Relaxed point defects in InSc3O6 (R3)

Each is one defect in a periodic cell, named by the atoms that it adds and removes. Nearby atoms may have rearranged, and its site needn't be the most stable one. Unless it was free, the lattice is the bulk crystal's, which may come from another functional.

One O vacancy (In8O47Sc24), relaxed in r2SCAN:
79
Lattice="5.3707 9.3022 0 0 -18.6045 0 0 6.2015 -9.5693" pbc="T T T"
Sc 2.608 -4.548 -9.369
Sc 0.026 -9.284 -9.264
Sc 2.678 4.67 -9.26
Sc 5.346 9.291 -9.266
O 1.093 -10.803 -8.391
O 0.73 -7.582 -8.392
O 0.836 -4.841 -8.4
O 3.422 -2.953 -8.394
O 1.099 -1.493 -8.387
O 3.528 -0.205 -8.39
O 0.715 1.723 -8.38
O 3.768 3.166 -8.386
O 0.758 4.397 -8.399
O 3.417 6.357 -8.389
O 3.502 9.112 -8.395
In 2.88 -7.398 -7.923
In 0.001 -12.406 -7.542
In 2.696 1.547 -7.544
In 5.347 6.208 -7.528
Sc 0.037 -6.233 -6.857
Sc 2.68 -1.55 -6.856
Sc 2.674 7.858 -6.867
Sc 0.073 3.069 -6.774
O 4.556 -4.545 -5.995
O 1.631 -3.075 -5.958
O 4.534 -1.705 -5.964
O 1.888 0.141 -5.964
O 4.318 1.561 -5.962
O 1.895 2.966 -5.951
O 4.582 4.779 -5.966
O 1.632 6.219 -5.977
O 4.539 7.618 -5.96
O 1.858 -9.196 -5.898
O 1.85 -6.317 -5.942
O 4.381 10.882 -5.906
Sc 0.006 -9.305 -5.113
Sc 2.683 -4.651 -5.115
Sc 0.008 -0.001 -5.095
Sc 2.71 4.685 -5.121
Sc 2.681 -7.759 -4.601
Sc 0.005 -12.407 -4.505
Sc 0.011 -3.096 -4.501
Sc 2.702 1.559 -4.48
O 1.104 -13.907 -3.614
O 0.72 -10.716 -3.581
O 3.795 -9.244 -3.587
O 0.84 -7.963 -3.595
O 3.428 -6.047 -3.607
O 1.105 -4.58 -3.59
O 3.532 -3.302 -3.605
O 0.742 -1.408 -3.578
O 3.785 0.061 -3.586
O 0.866 1.331 -3.574
O 3.439 3.265 -3.596
O 3.529 5.998 -3.607
In 2.68 -10.847 -2.803
In 0.014 -6.201 -2.763
In 5.369 -6.214 -2.761
In 2.689 -1.547 -2.753
Sc 2.71 -4.668 -2.103
Sc 5.356 0.014 -2.084
Sc 2.679 4.656 -2.084
Sc 5.354 9.297 -2.06
O 1.861 -12.248 -1.196
O 1.863 -9.419 -1.182
O 4.569 -7.618 -1.173
O 1.626 -6.162 -1.167
O 4.547 -4.798 -1.182
O 1.904 -2.977 -1.186
O 4.299 -1.519 -1.162
O 1.838 -0.157 -1.158
O 4.564 1.689 -1.174
O 1.634 3.126 -1.176
O 4.539 4.516 -1.176
O 4.303 7.727 -1.137
Sc 0.083 -3.124 -0.388
Sc 2.695 -7.698 -0.328
Sc 5.345 -3.102 -0.327
Sc 2.679 1.552 -0.323
